Relaxed structures from a DFT study of atomic H adsorbed on Ru(0001) precovered with 2.5 chd per nm²

They can include metastable forms and reference structures, such as a clean host or a free molecule. Learned potentials proposed many of the starting structures, and made any amorphous part.

A slab (C24H33Ru100), relaxed in rev-vdW-DF2 with the first 50 atoms held:
157
Lattice="13.5531 0 0 -6.7765 11.7373 0 0 0 25" pbc="T T F"
Ru 0 1.565 6
Ru 2.711 1.565 6
Ru 5.421 1.565 6
Ru 8.132 1.565 6
Ru 10.842 1.565 6
Ru -1.355 3.912 6
Ru 1.355 3.912 6
Ru 4.066 3.912 6
Ru 6.777 3.912 6
Ru 9.487 3.912 6
Ru -2.711 6.26 6
Ru 0 6.26 6
Ru 2.711 6.26 6
Ru 5.421 6.26 6
Ru 8.132 6.26 6
Ru -4.066 8.607 6
Ru -1.355 8.607 6
Ru 1.355 8.607 6
Ru 4.066 8.607 6
Ru 6.776 8.607 6
Ru -5.421 10.955 6
Ru -2.711 10.955 6
Ru 0 10.955 6
Ru 2.711 10.955 6
Ru 5.421 10.955 6
Ru 1.355 0.782 8.138
Ru 4.066 0.782 8.138
Ru 6.777 0.782 8.138
Ru 9.487 0.782 8.138
Ru 12.198 0.782 8.138
Ru 0 3.13 8.138
Ru 2.711 3.13 8.138
Ru 5.421 3.13 8.138
Ru 8.132 3.13 8.138
Ru 10.843 3.13 8.138
Ru -1.355 5.477 8.138
Ru 1.355 5.477 8.138
Ru 4.066 5.477 8.138
Ru 6.777 5.477 8.138
Ru 9.487 5.477 8.138
Ru -2.711 7.825 8.138
Ru 0 7.825 8.138
Ru 2.711 7.825 8.138
Ru 5.421 7.825 8.138
Ru 8.132 7.825 8.138
Ru -4.066 10.172 8.138
Ru -1.355 10.172 8.138
Ru 1.355 10.172 8.138
Ru 4.066 10.172 8.138
Ru 6.777 10.172 8.138
Ru -4.067 8.607 10.238
Ru 4.072 8.601 10.247
Ru -0.006 1.566 10.257
Ru 2.708 1.567 10.3
Ru 5.41 1.569 10.261
Ru 8.12 1.574 10.274
Ru 10.852 1.573 10.275
Ru -1.348 3.915 10.258
Ru 1.353 3.908 10.256
Ru 4.056 3.92 10.275
Ru 6.78 3.908 10.275
Ru 9.479 3.913 10.269
Ru 2.71 6.244 10.264
Ru -2.708 6.258 10.272
Ru 0.005 6.265 10.284
Ru 5.428 6.252 10.284
Ru 8.142 6.257 10.275
Ru -1.355 8.62 10.276
Ru 1.36 8.61 10.263
Ru 6.779 8.608 10.272
Ru -5.427 10.947 10.275
Ru 0.006 10.946 10.27
Ru 2.71 10.94 10.282
Ru -2.708 10.957 10.279
Ru 5.425 10.962 10.267
Ru 1.351 0.759 12.325
Ru 4.035 0.76 12.328
Ru 6.769 0.779 12.343
Ru 9.484 0.787 12.294
Ru -0.026 3.117 12.323
Ru 5.431 3.153 12.339
Ru -1.33 5.508 12.325
Ru 6.783 5.498 12.335
Ru -2.708 7.845 12.306
Ru -0.031 7.807 12.344
Ru 2.722 7.834 12.325
Ru 5.452 7.806 12.318
Ru 8.152 7.827 12.306
Ru -4.075 10.148 12.308
Ru 12.163 0.791 12.393
Ru 2.723 3.099 12.401
Ru 8.162 3.108 12.4
Ru 10.842 3.144 12.358
Ru 1.375 5.45 12.376
Ru 4.048 5.524 12.368
Ru 9.501 5.524 12.39
Ru 6.81 10.145 12.401
Ru -1.393 10.152 12.407
Ru 4.088 10.177 12.357
Ru 1.36 10.226 12.46
H 1.403 8.609 13.357
C 6.76 0.278 14.428
H 1.123 0.487 14.406
H 5.157 3.242 14.364
C 10.312 3.428 14.43
C 10.481 4.868 14.438
C 2.067 5.351 14.448
H 7.21 5.495 14.427
C 4.574 10.525 14.435
C -1.351 11.442 14.407
C 11.646 0.251 14.464
H 4.565 0.394 14.544
C 8.889 2.972 14.481
C 1.864 3.922 14.495
C 3.494 5.784 14.471
C 5.747 9.672 14.462
C 1.084 11.011 14.512
C 2.961 2.994 14.575
H -2.054 5.266 14.61
C 9.38 5.772 14.575
C -1.584 10.042 14.601
C 7.073 10.197 14.585
H 10.74 0.816 14.735
H 0.855 3.551 14.726
H 3.573 6.858 14.722
H -0.363 8.252 14.723
H 5.599 8.595 14.655
H 8.84 1.909 14.763
H -3.904 6.803 14.832
H -2.625 9.775 14.826
H 2.034 11.504 14.777
H 2.676 1.988 14.897
H 1.313 5.976 14.948
H 7.841 9.465 14.86
H 6.862 1.229 14.971
H 11.071 2.862 14.989
H 3.699 10.148 14.986
C 4.309 3.461 15.094
C 8.061 5.285 15.142
C -6.258 11.597 15.128
C -0.542 9.187 15.303
C 12.772 0.597 15.444
C 4.331 4.948 15.439
H -0.602 1.684 15.477
C 8.068 3.797 15.477
H 5.364 5.32 15.491
C 0.782 9.919 15.547
H 7.038 3.419 15.558
H 1.612 9.194 15.608
H 4.597 2.853 15.973
H 7.796 5.887 16.032
H -5.608 11.549 16.023
H -0.959 8.843 16.269
H 12.44 0.294 16.46
H 8.533 3.67 16.478
H 3.895 5.064 16.454
H 0.726 10.422 16.535

A slab (C24H33Ru100), relaxed in rev-vdW-DF2 with the first 50 atoms held:
157
Lattice="13.5531 0 0 -6.7765 11.7373 0 0 0 25" pbc="T T F"
Ru 0 1.565 6
Ru 2.711 1.565 6
Ru 5.421 1.565 6
Ru 8.132 1.565 6
Ru 10.842 1.565 6
Ru -1.355 3.912 6
Ru 1.355 3.912 6
Ru 4.066 3.912 6
Ru 6.777 3.912 6
Ru 9.487 3.912 6
Ru -2.711 6.26 6
Ru 0 6.26 6
Ru 2.711 6.26 6
Ru 5.421 6.26 6
Ru 8.132 6.26 6
Ru -4.066 8.607 6
Ru -1.355 8.607 6
Ru 1.355 8.607 6
Ru 4.066 8.607 6
Ru 6.776 8.607 6
Ru -5.421 10.955 6
Ru -2.711 10.955 6
Ru 0 10.955 6
Ru 2.711 10.955 6
Ru 5.421 10.955 6
Ru 1.355 0.782 8.138
Ru 4.066 0.782 8.138
Ru 6.777 0.782 8.138
Ru 9.487 0.782 8.138
Ru 12.198 0.782 8.138
Ru 0 3.13 8.138
Ru 2.711 3.13 8.138
Ru 5.421 3.13 8.138
Ru 8.132 3.13 8.138
Ru 10.843 3.13 8.138
Ru -1.355 5.477 8.138
Ru 1.355 5.477 8.138
Ru 4.066 5.477 8.138
Ru 6.777 5.477 8.138
Ru 9.487 5.477 8.138
Ru -2.711 7.825 8.138
Ru 0 7.825 8.138
Ru 2.711 7.825 8.138
Ru 5.421 7.825 8.138
Ru 8.132 7.825 8.138
Ru -4.066 10.172 8.138
Ru -1.355 10.172 8.138
Ru 1.355 10.172 8.138
Ru 4.066 10.172 8.138
Ru 6.777 10.172 8.138
Ru -1.364 8.614 10.247
Ru 4.072 8.615 10.229
Ru -0.009 1.566 10.283
Ru 2.703 1.583 10.281
Ru 5.425 1.567 10.272
Ru 8.125 1.569 10.258
Ru 10.849 1.565 10.294
Ru -1.363 3.92 10.274
Ru 1.357 3.906 10.263
Ru 4.051 3.916 10.266
Ru 6.784 3.918 10.259
Ru 9.486 3.908 10.254
Ru -2.713 6.25 10.268
Ru 0.005 6.254 10.279
Ru 2.719 6.255 10.279
Ru 5.421 6.261 10.263
Ru 8.137 6.261 10.286
Ru -4.074 8.616 10.265
Ru 1.357 8.614 10.268
Ru 6.783 8.609 10.257
Ru -2.707 10.945 10.289
Ru 2.707 10.949 10.272
Ru -5.421 10.952 10.291
Ru 0.005 10.96 10.269
Ru 5.435 10.953 10.286
Ru 1.319 0.812 12.344
Ru 4.06 0.789 12.297
Ru 9.49 0.764 12.322
Ru 12.173 0.76 12.326
Ru 5.423 3.143 12.336
Ru 8.115 3.123 12.321
Ru 0.007 3.158 12.339
Ru 1.35 5.479 12.339
Ru 6.789 5.498 12.323
Ru -2.711 7.838 12.305
Ru 0.013 7.814 12.315
Ru 2.744 7.832 12.315
Ru 5.384 7.843 12.294
Ru 8.102 7.827 12.337
Ru 4.077 10.162 12.311
Ru 6.746 0.788 12.383
Ru 2.749 3.111 12.41
Ru 10.86 3.105 12.405
Ru -1.386 5.527 12.368
Ru 4.079 5.515 12.404
Ru 9.502 5.462 12.365
Ru 6.753 10.139 12.44
Ru -1.32 10.178 12.371
Ru 1.401 10.157 12.402
Ru -4.053 10.239 12.48
H 1.387 7.073 13.383
H 1.184 1.093 14.23
H 9.3 0.55 14.371
H -0.258 3.332 14.4
C 4.963 3.39 14.415
C 5.101 4.833 14.44
C 10.146 5.368 14.442
C -1.99 5.835 14.448
C 7.772 9.159 14.369
C -0.791 10.564 14.448
C 6.277 0.29 14.469
C 3.55 2.903 14.465
C 9.987 3.929 14.487
H 7.607 8.066 14.501
C -4.421 9.646 14.54
C 0.385 9.721 14.493
C 11.11 3.036 14.583
H 6.116 5.251 14.591
H 1.83 5.382 14.572
C 3.981 5.698 14.616
C 6.651 10.04 14.607
C 1.709 10.251 14.586
C -4.192 11.059 14.576
H 5.372 0.856 14.739
H 3.534 1.828 14.706
H 8.987 3.53 14.714
H -1.93 6.917 14.682
H 0.238 8.651 14.7
H 2.488 9.525 14.848
H 10.858 2.02 14.902
H 4.219 6.74 14.856
H -3.659 8.946 14.898
H 5.713 9.543 14.882
H -3.213 11.37 14.944
C 1.455 0.257 14.973
H 5.736 2.836 14.964
H 9.387 5.958 14.977
H -1.647 10.183 15.028
C -1.114 3.546 15.114
C 1.932 11.657 15.105
C 2.702 5.168 15.236
H 12.87 0.256 15.335
C 7.409 0.646 15.436
C -1.125 5.041 15.431
C 6.944 11.292 15.4
H 7.58 1.735 15.465
C 2.737 3.668 15.515
H -0.101 5.438 15.465
H 1.711 3.276 15.597
H 1.819 0.899 15.796
H -0.832 2.963 16.012
H 2.601 11.624 15.986
H 2.488 5.732 16.165
H -1.557 5.171 16.446
H 7.095 0.343 16.458
H 3.226 3.499 16.498
H 7.044 11.009 16.469

A slab (C24H33Ru100), relaxed in rev-vdW-DF2 with the first 50 atoms held:
157
Lattice="13.5531 0 0 -6.7765 11.7373 0 0 0 25" pbc="T T F"
Ru 0 1.565 6
Ru 2.711 1.565 6
Ru 5.421 1.565 6
Ru 8.132 1.565 6
Ru 10.842 1.565 6
Ru -1.355 3.912 6
Ru 1.355 3.912 6
Ru 4.066 3.912 6
Ru 6.777 3.912 6
Ru 9.487 3.912 6
Ru -2.711 6.26 6
Ru 0 6.26 6
Ru 2.711 6.26 6
Ru 5.421 6.26 6
Ru 8.132 6.26 6
Ru -4.066 8.607 6
Ru -1.355 8.607 6
Ru 1.355 8.607 6
Ru 4.066 8.607 6
Ru 6.776 8.607 6
Ru -5.421 10.955 6
Ru -2.711 10.955 6
Ru 0 10.955 6
Ru 2.711 10.955 6
Ru 5.421 10.955 6
Ru 1.355 0.782 8.138
Ru 4.066 0.782 8.138
Ru 6.777 0.782 8.138
Ru 9.487 0.782 8.138
Ru 12.198 0.782 8.138
Ru 0 3.13 8.138
Ru 2.711 3.13 8.138
Ru 5.421 3.13 8.138
Ru 8.132 3.13 8.138
Ru 10.843 3.13 8.138
Ru -1.355 5.477 8.138
Ru 1.355 5.477 8.138
Ru 4.066 5.477 8.138
Ru 6.777 5.477 8.138
Ru 9.487 5.477 8.138
Ru -2.711 7.825 8.138
Ru 0 7.825 8.138
Ru 2.711 7.825 8.138
Ru 5.421 7.825 8.138
Ru 8.132 7.825 8.138
Ru -4.066 10.172 8.138
Ru -1.355 10.172 8.138
Ru 1.355 10.172 8.138
Ru 4.066 10.172 8.138
Ru 6.777 10.172 8.138
Ru -1.358 3.915 10.245
Ru 9.482 3.909 10.249
Ru -0.005 1.557 10.272
Ru 2.704 1.551 10.269
Ru 5.417 1.567 10.283
Ru 8.127 1.562 10.274
Ru 10.833 1.558 10.283
Ru 1.353 3.92 10.261
Ru 4.065 3.922 10.266
Ru 6.78 3.917 10.27
Ru -2.702 6.262 10.277
Ru -0.002 6.255 10.288
Ru 2.713 6.253 10.274
Ru 5.415 6.253 10.269
Ru 8.125 6.261 10.27
Ru -4.069 8.611 10.29
Ru -1.362 8.615 10.254
Ru 1.347 8.613 10.286
Ru 4.074 8.611 10.262
Ru 6.776 8.611 10.256
Ru 5.421 10.945 10.28
Ru -5.412 10.962 10.279
Ru -2.707 10.951 10.25
Ru -0.008 10.965 10.258
Ru 2.717 10.955 10.266
Ru 6.756 0.808 12.328
Ru 12.197 0.765 12.334
Ru -0.015 3.148 12.33
Ru 2.735 3.141 12.309
Ru 5.432 3.124 12.327
Ru 8.142 3.14 12.309
Ru 10.823 3.151 12.319
Ru 9.483 5.485 12.298
Ru -2.718 7.807 12.313
Ru 2.697 7.823 12.315
Ru 8.161 7.797 12.313
Ru -0.027 7.865 12.344
Ru -1.34 10.147 12.328
Ru 6.761 10.18 12.342
Ru 1.378 0.805 12.381
Ru 4.05 0.764 12.367
Ru 9.487 0.822 12.39
Ru -1.401 5.504 12.406
Ru 4.057 5.492 12.405
Ru 6.815 5.45 12.4
Ru 5.415 7.801 12.363
Ru -4.071 10.135 12.396
Ru 4.035 10.126 12.394
Ru 1.364 10.187 12.364
Ru 1.344 5.424 12.454
H 1.356 7.049 13.355
C 3.454 0.552 14.446
H 11.769 0.72 14.403
H 5.652 3.399 14.435
C -0.071 3.679 14.411
C -1.408 4.255 14.383
C 6.733 6.565 14.45
C 5.396 7.131 14.434
H 7.128 10.172 14.403
C 1.898 10.367 14.449
C 8.488 0.061 14.466
C 2.03 0.99 14.471
H 11.284 3.562 14.516
C 1.024 4.685 14.52
C 4.301 6.117 14.496
C 3.322 9.923 14.475
C -3.137 10.853 14.462
C 9.589 0.977 14.57
C 6.97 5.157 14.574
C -1.641 5.653 14.593
H 7.58 7.25 14.635
C -4.239 9.938 14.568
H 7.473 0.453 14.657
H 1.971 2.058 14.736
H -0.414 7.437 14.726
H 3.375 8.855 14.741
H -2.124 10.463 14.662
H 1.978 4.196 14.772
H 8.001 4.879 14.829
H -2.683 5.923 14.805
H 3.346 6.593 14.764
H -3.956 8.916 14.85
H 9.305 1.999 14.851
H 4.204 1.15 14.986
H 0.024 2.727 14.954
H 5.277 8.074 14.991
H 1.141 9.766 14.975
C 10.92 0.504 15.125
C 5.898 4.246 15.143
C -5.574 10.408 15.118
C -0.606 6.505 15.307
C 1.184 0.162 15.442
H 0.149 0.531 15.485
C 4.613 4.99 15.484
H 5.192 10.38 15.513
C 4.157 10.75 15.457
H 3.777 4.278 15.563
C 0.708 5.764 15.562
H 1.536 6.485 15.659
H 11.19 1.106 16.015
H 6.295 3.719 16.031
H 7.715 9.812 16.013
H -1.032 6.853 16.267
H 1.612 0.295 16.459
H 0.631 5.243 16.539
H 4.732 5.452 16.488
H 3.715 10.62 16.468

A slab (C24H33Ru100), relaxed in rev-vdW-DF2 with the first 50 atoms held:
157
Lattice="13.5531 0 0 -6.7765 11.7373 0 0 0 25" pbc="T T F"
Ru 0 1.565 6
Ru 2.711 1.565 6
Ru 5.421 1.565 6
Ru 8.132 1.565 6
Ru 10.842 1.565 6
Ru -1.355 3.912 6
Ru 1.355 3.912 6
Ru 4.066 3.912 6
Ru 6.777 3.912 6
Ru 9.487 3.912 6
Ru -2.711 6.26 6
Ru 0 6.26 6
Ru 2.711 6.26 6
Ru 5.421 6.26 6
Ru 8.132 6.26 6
Ru -4.066 8.607 6
Ru -1.355 8.607 6
Ru 1.355 8.607 6
Ru 4.066 8.607 6
Ru 6.776 8.607 6
Ru -5.421 10.955 6
Ru -2.711 10.955 6
Ru 0 10.955 6
Ru 2.711 10.955 6
Ru 5.421 10.955 6
Ru 1.355 0.782 8.138
Ru 4.066 0.782 8.138
Ru 6.777 0.782 8.138
Ru 9.487 0.782 8.138
Ru 12.198 0.782 8.138
Ru 0 3.13 8.138
Ru 2.711 3.13 8.138
Ru 5.421 3.13 8.138
Ru 8.132 3.13 8.138
Ru 10.843 3.13 8.138
Ru -1.355 5.477 8.138
Ru 1.355 5.477 8.138
Ru 4.066 5.477 8.138
Ru 6.777 5.477 8.138
Ru 9.487 5.477 8.138
Ru -2.711 7.825 8.138
Ru 0 7.825 8.138
Ru 2.711 7.825 8.138
Ru 5.421 7.825 8.138
Ru 8.132 7.825 8.138
Ru -4.066 10.172 8.138
Ru -1.355 10.172 8.138
Ru 1.355 10.172 8.138
Ru 4.066 10.172 8.138
Ru 6.777 10.172 8.138
Ru 1.355 3.903 10.237
Ru 6.774 3.909 10.245
Ru -1.367 8.614 10.249
Ru 0.008 1.564 10.279
Ru 2.715 1.571 10.273
Ru 5.421 1.562 10.289
Ru 8.13 1.551 10.271
Ru 10.848 1.557 10.288
Ru -1.353 3.916 10.273
Ru 4.06 3.935 10.281
Ru 9.488 3.906 10.251
Ru 8.128 6.244 10.286
Ru -2.705 6.265 10.267
Ru -0.01 6.254 10.279
Ru 2.723 6.254 10.284
Ru 5.43 6.267 10.267
Ru -4.061 8.609 10.278
Ru 1.351 8.611 10.285
Ru 4.069 8.612 10.269
Ru 6.763 8.616 10.289
Ru -5.436 10.957 10.267
Ru -2.708 10.957 10.259
Ru -0.006 10.953 10.252
Ru 2.701 10.962 10.274
Ru 5.422 10.953 10.271
Ru 4.073 0.789 12.327
Ru 12.201 0.804 12.337
Ru 0.019 3.139 12.311
Ru 5.407 3.12 12.322
Ru 8.129 3.143 12.297
Ru 10.874 3.111 12.321
Ru 2.694 3.167 12.314
Ru 1.362 5.452 12.325
Ru 9.508 5.475 12.342
Ru -0.025 7.822 12.321
Ru 2.675 7.824 12.31
Ru 8.127 7.823 12.3
Ru -1.389 10.156 12.322
Ru 4.07 10.18 12.332
Ru 1.364 0.833 12.394
Ru 6.793 0.751 12.364
Ru 9.46 0.824 12.375
Ru -1.329 5.46 12.416
Ru 4.046 5.507 12.443
Ru -2.75 7.827 12.399
Ru 5.379 7.858 12.361
Ru 6.788 10.133 12.404
Ru -4.083 10.18 12.359
Ru 1.364 10.15 12.407
Ru 6.798 5.459 12.458
H 1.389 7.008 13.389
H 5.229 2.796 14.206
C 5.061 6.452 14.35
C 2.309 0.122 14.445
C 7.454 0.614 14.437
H 12.59 0.748 14.411
C 9.929 5.803 14.421
C -3.354 7.273 14.445
H 3.814 10.324 14.394
C -4.642 10.418 14.431
C 8.871 1.083 14.469
C 6.66 4.551 14.526
C -2.433 4.971 14.459
C 6.431 5.967 14.517
H 4.894 7.548 14.495
H -0.347 7.562 14.533
C 7.486 9.968 14.485
C 0.518 10.911 14.492
H 3.328 0.511 14.631
C 1.21 1.031 14.577
H 10.989 3.888 14.641
C -1.128 5.528 14.62
C 3.951 5.568 14.617
C 1.636 10.023 14.591
H 8.926 2.16 14.717
H -4.287 7.817 14.678
H -0.485 10.514 14.71
H 1.48 2.058 14.847
H 7.422 8.903 14.768
C 5.539 3.615 14.948
H 7.647 4.227 14.868
H -0.339 4.813 14.879
H 3.009 6.051 14.894
H 7.178 6.655 14.922
H 1.391 8.998 14.884
H 6.693 1.192 14.98
H 9.082 5.433 15.015
H -3.885 9.851 14.99
C -0.114 0.546 15.133
C 2.964 10.528 15.118
C -0.96 6.917 15.211
H 3.415 3.623 15.379
C 4.267 4.323 15.412
C 9.722 0.279 15.453
H 10.743 0.681 15.512
C -2.283 7.632 15.479
H -2.118 8.722 15.527
C 6.669 10.797 15.479
H 5.642 10.416 15.567
H 5.926 2.972 15.761
H -0.39 1.155 16.015
H 3.253 9.932 16.006
H -0.361 6.847 16.139
H 9.272 0.394 16.463
H 4.399 4.614 16.475
H -2.662 7.32 16.475
H 7.141 10.681 16.479
